Relaxed structures: R-3 MgPSe3(0001) on P42/mnm SnO2(101)

3 cells of MgPSe3(0001) on 4 of SnO2(101), with [1-100] along [1-2-1]; the film is strained by +3.5% and −0.9% in the plane and −0.5% along its normal. The learned potential PET-MAD placed the film on the substrate, for up to three pairs of terminations. DFT then relaxed up to 6 Å on each side of the interface, with the rest of the substrate held and the rest of the film rigid, and the same atoms of each slab alone.

The interface (18 Mg, 112 O, 18 P, 54 Se and 56 Sn atoms), relaxed in r2SCAN+rVV10:
258
Lattice="9.5039 5.7317 0 -9.5039 5.7317 0 0 0 50.4" pbc="T T F"
O 0.876 0.989 6.896
O -3.257 3.851 6.895
O 1.494 3.852 6.895
O 6.246 3.852 6.895
O -3.876 6.72 6.896
O 0.876 6.72 6.896
O 5.628 6.72 6.896
O 1.494 9.583 6.895
Sn -2.557 2.227 7.768
Sn 2.195 2.227 7.768
Sn -4.57 5.092 7.769
Sn 0.182 5.092 7.769
Sn 4.934 5.092 7.769
Sn -2.557 7.959 7.768
Sn 2.195 7.959 7.768
Sn 0.182 10.824 7.769
O -0.911 3.379 8.469
O 3.84 3.379 8.469
O -6.218 6.245 8.467
O -1.466 6.245 8.467
O 3.286 6.245 8.467
O 8.038 6.245 8.467
O -0.912 9.11 8.469
O 3.84 9.11 8.469
O -3.297 2.027 9.649
O 1.455 2.027 9.649
O -3.297 7.759 9.649
O 1.455 7.759 9.649
O -3.832 4.892 9.651
O 0.92 4.892 9.651
O 5.672 4.892 9.651
O 0.92 10.623 9.651
Sn -4.784 3.222 10.376
Sn -0.032 3.222 10.376
Sn 4.72 3.222 10.376
Sn -7.097 6.088 10.375
Sn -2.345 6.088 10.375
Sn 2.407 6.088 10.375
Sn 7.159 6.088 10.375
Sn -0.032 8.953 10.376
O -0.927 1.568 11.196
O -6.204 4.433 11.194
O -1.452 4.433 11.194
O 3.3 4.433 11.194
O -5.679 7.3 11.196
O -0.927 7.3 11.196
O 3.825 7.299 11.196
O -1.452 10.165 11.194
O -3.828 3.098 12.224
O 0.924 3.098 12.224
O -8.052 5.964 12.224
O -3.299 5.964 12.224
O 1.452 5.964 12.224
O 6.204 5.964 12.224
O -3.828 8.829 12.224
O 0.924 8.829 12.224
Sn 0 1.436 13.036
Sn -7.128 4.302 13.036
Sn -2.376 4.302 13.036
Sn 2.376 4.302 13.036
Sn 7.128 4.302 13.036
Sn -4.752 7.168 13.036
Sn 0 7.168 13.036
Sn 4.752 7.168 13.036
O -1.452 2.64 13.848
O 3.3 2.64 13.848
O -5.675 5.506 13.848
O -0.924 5.506 13.848
O 3.828 5.506 13.848
O 8.58 5.506 13.848
O -1.452 8.372 13.848
O 3.299 8.372 13.848
O 0.924 1.306 14.881
O -3.3 4.172 14.881
O 1.452 4.172 14.881
O 6.204 4.172 14.881
O -3.828 7.037 14.881
O 0.924 7.037 14.881
O 5.675 7.037 14.881
O 1.452 9.903 14.881
Sn -2.376 2.51 15.693
Sn 2.376 2.51 15.693
Sn -4.752 5.376 15.693
Sn 0 5.376 15.693
Sn 4.752 5.376 15.693
Sn -2.376 8.242 15.693
Sn 2.376 8.242 15.693
Sn 0 11.107 15.693
O -5.676 3.714 16.505
O -0.924 3.714 16.505
O 3.828 3.714 16.505
O -6.204 6.58 16.505
O -1.452 6.58 16.505
O 3.3 6.58 16.505
O 8.052 6.58 16.505
O -0.923 9.446 16.505
O -3.299 2.38 17.538
O 1.452 2.38 17.538
O -8.58 5.246 17.538
O -3.828 5.246 17.538
O 0.923 5.246 17.538
O 5.676 5.246 17.538
O -3.3 8.111 17.538
O 1.452 8.111 17.538
Sn -4.752 3.584 18.35
Sn 0 3.584 18.35
Sn 4.752 3.584 18.35
Sn -7.128 6.45 18.35
Sn -2.376 6.45 18.35
Sn 2.376 6.45 18.35
Sn 7.128 6.45 18.35
Sn 0 9.316 18.35
O -0.924 1.922 19.162
O -6.204 4.788 19.162
O -1.452 4.788 19.162
O 3.3 4.788 19.162
O -5.676 7.654 19.162
O -0.923 7.654 19.162
O 3.828 7.654 19.162
O -1.452 10.52 19.162
O -3.8 3.463 20.206
O 0.888 3.471 20.209
O 5.674 3.451 20.189
O -8.056 6.338 20.194
O -3.259 6.323 20.221
O 1.453 6.329 20.194
O 6.222 6.324 20.198
O 0.908 9.192 20.201
Sn 0.002 1.805 21.021
Sn 7.111 4.643 21
Sn -7.17 4.672 21
Sn -2.345 4.662 21.04
Sn 2.343 4.656 20.994
Sn -4.724 7.519 20.994
Sn 0.007 7.52 21.004
Sn 4.78 7.526 20.98
O 3.256 2.957 21.703
O -5.652 5.832 21.726
O 3.844 5.839 21.693
O 8.598 5.837 21.731
O 3.308 8.737 21.718
O -0.83 5.816 21.811
O -1.475 8.695 21.763
O -1.455 2.996 21.867
O 0.907 1.637 22.901
O 1.482 4.511 22.924
O 6.233 4.521 22.883
O -3.861 7.369 22.895
O 5.602 7.376 22.901
O 0.938 7.468 22.889
O 1.488 10.265 22.929
O -3.227 4.545 22.965
Sn 2.531 2.763 23.59
Sn 4.599 5.632 23.562
Sn -4.903 5.659 23.597
Sn 9.343 5.664 23.603
Sn -2.275 8.511 23.643
Sn 2.578 8.539 23.588
Sn -2.38 2.781 23.702
Sn 0.044 5.79 23.701
O 3.949 3.955 24.328
O -1.498 1.185 24.429
O -5.581 4.001 24.448
O -1.5 6.838 24.392
O 3.196 6.819 24.354
O -6.234 6.879 24.433
O -0.956 9.79 24.455
O -0.669 3.973 24.62
P -0.626 3.874 26.277
Se -2.884 3.677 26.376
Se 0.639 2.015 26.528
Se 0.557 5.814 26.484
Se 6.519 5.776 26.614
Se -2.963 7.891 26.605
Se 0.577 9.664 26.621
Se -5.91 5.822 27.035
Se 3.553 7.814 27.005
Se 3.4 3.965 27.086
P 5.534 3.971 27.386
P 2.573 9.685 27.571
Mg 8.834 5.882 28.204
Mg -0.7 7.781 28.204
Mg 5.677 7.691 28.505
Mg 2.487 2.039 28.687
Mg -3.972 5.885 28.721
Mg 2.571 5.893 28.719
P -0.649 3.925 28.926
P 5.728 3.952 29.586
P 2.467 9.671 29.748
Se -1.62 2.109 29.838
Se -1.644 5.776 29.766
Se 1.276 3.983 30.049
Se -1.627 9.686 29.986
Se -8.152 5.785 30.233
Se 1.349 7.817 30.203
Se -4.904 3.9 30.33
Se 4.747 5.796 30.297
Se -4.806 7.869 30.315
Se 0.504 2.037 33.467
Se -2.695 3.91 33.472
Se 3.641 3.91 33.472
Se -5.844 5.931 33.469
Se 0.492 5.931 33.469
Se 6.828 5.931 33.469
Se -2.664 7.768 33.467
Se 3.671 7.768 33.467
Se 0.473 9.642 33.472
P 2.611 2.048 34.063
P -0.557 7.78 34.063
P 5.779 7.78 34.063
Mg -0.555 3.955 35.156
Mg 5.781 3.955 35.156
Mg -3.726 5.874 35.18
Mg 2.61 5.874 35.18
Mg 8.946 5.874 35.18
Mg 2.613 9.687 35.156
P 2.612 2.049 36.278
P -0.556 7.78 36.278
P 5.78 7.78 36.278
Se -1.616 2.061 36.872
Se -4.774 3.9 36.869
Se 1.562 3.9 36.869
Se -7.926 5.918 36.864
Se -1.59 5.918 36.864
Se 4.746 5.918 36.864
Se -4.784 7.793 36.872
Se 1.552 7.793 36.872
Se -1.606 9.631 36.869
Se 0.559 2.011 40.14
Se -2.591 4.036 40.13
Se 3.745 4.036 40.13
Se -5.747 5.873 40.133
Se 0.589 5.873 40.133
Se 6.925 5.873 40.133
Se -2.609 7.742 40.14
Se 3.727 7.742 40.14
Se 0.577 9.768 40.13
P -3.64 5.881 40.729
P 2.696 5.881 40.729
P 9.032 5.881 40.729
Mg 2.701 2.06 41.822
Mg -0.469 3.978 41.836
Mg 5.867 3.978 41.836
Mg -0.467 7.791 41.822
Mg 5.869 7.791 41.822
Mg 2.699 9.71 41.836
P -3.629 5.881 42.941
P 2.707 5.881 42.941
P 9.043 5.881 42.941
Se -1.507 2 43.529
Se -4.667 4.026 43.529
Se 1.669 4.026 43.529
Se -7.856 5.888 43.534
Se -1.52 5.888 43.534
Se 4.816 5.888 43.534
Se -4.675 7.732 43.529
Se 1.661 7.732 43.529
Se -1.499 9.758 43.529

The strained slab of R-3 MgPSe3(0001) alone (18 Mg, 18 P and 54 Se atoms), relaxed in r2SCAN+rVV10:
90
Lattice="9.5039 5.7317 0 -9.5039 5.7317 0 0 0 30.24" pbc="T T F"
Se 0.372 2.085 6.761
Se -2.781 3.929 6.756
Se 3.555 3.929 6.756
Se -5.971 5.792 6.761
Se 0.365 5.792 6.761
Se 6.701 5.792 6.761
Se -2.796 7.817 6.761
Se 3.54 7.817 6.761
Se 0.387 9.661 6.756
P -0.673 3.936 7.349
P 5.663 3.936 7.349
P 2.495 9.668 7.349
Mg 2.501 2.031 8.47
Mg -3.834 5.847 8.451
Mg 2.502 5.847 8.451
Mg 8.838 5.847 8.451
Mg -0.667 7.763 8.47
Mg 5.669 7.763 8.47
P -0.663 3.94 9.561
P 5.673 3.94 9.561
P 2.505 9.671 9.561
Se -1.691 2.079 10.152
Se -4.891 3.952 10.155
Se 1.445 3.952 10.155
Se -8.047 5.788 10.156
Se -1.711 5.788 10.156
Se 4.625 5.788 10.156
Se -4.859 7.811 10.152
Se 1.477 7.811 10.152
Se -1.723 9.684 10.155
Se 0.488 2.024 13.416
Se -2.71 3.898 13.422
Se 3.626 3.898 13.422
Se -5.86 5.918 13.419
Se 0.476 5.918 13.419
Se 6.812 5.918 13.419
Se -2.68 7.756 13.416
Se 3.656 7.756 13.416
Se 0.458 9.63 13.422
P 2.595 2.036 14.012
P -0.573 7.767 14.012
P 5.763 7.767 14.012
Mg -0.571 3.942 15.106
Mg 5.765 3.942 15.106
Mg -3.741 5.861 15.13
Mg 2.595 5.861 15.13
Mg 8.931 5.861 15.13
Mg 2.597 9.674 15.106
P 2.596 2.036 16.228
P -0.572 7.768 16.228
P 5.764 7.768 16.228
Se -1.631 2.049 16.822
Se -4.79 3.887 16.818
Se 1.546 3.887 16.818
Se -7.941 5.906 16.813
Se -1.605 5.906 16.813
Se 4.731 5.906 16.813
Se -4.799 7.78 16.822
Se 1.537 7.78 16.822
Se -1.622 9.619 16.818
Se 0.543 1.998 20.09
Se -2.606 4.024 20.079
Se 3.73 4.024 20.079
Se -5.763 5.86 20.082
Se 0.573 5.86 20.082
Se 6.909 5.86 20.082
Se -2.625 7.73 20.09
Se 3.711 7.73 20.09
Se 0.562 9.755 20.079
P -3.656 5.868 20.679
P 2.68 5.868 20.679
P 9.016 5.868 20.679
Mg 2.686 2.047 21.772
Mg -0.484 3.965 21.786
Mg 5.851 3.965 21.786
Mg -0.482 7.779 21.772
Mg 5.854 7.779 21.772
Mg 2.684 9.697 21.786
P -3.645 5.869 22.891
P 2.691 5.869 22.891
P 9.027 5.869 22.891
Se -1.523 1.987 23.479
Se -4.683 4.014 23.479
Se 1.653 4.014 23.479
Se -7.872 5.876 23.484
Se -1.536 5.876 23.484
Se 4.8 5.876 23.484
Se -4.691 7.719 23.479
Se 1.645 7.719 23.479
Se -1.515 9.745 23.479
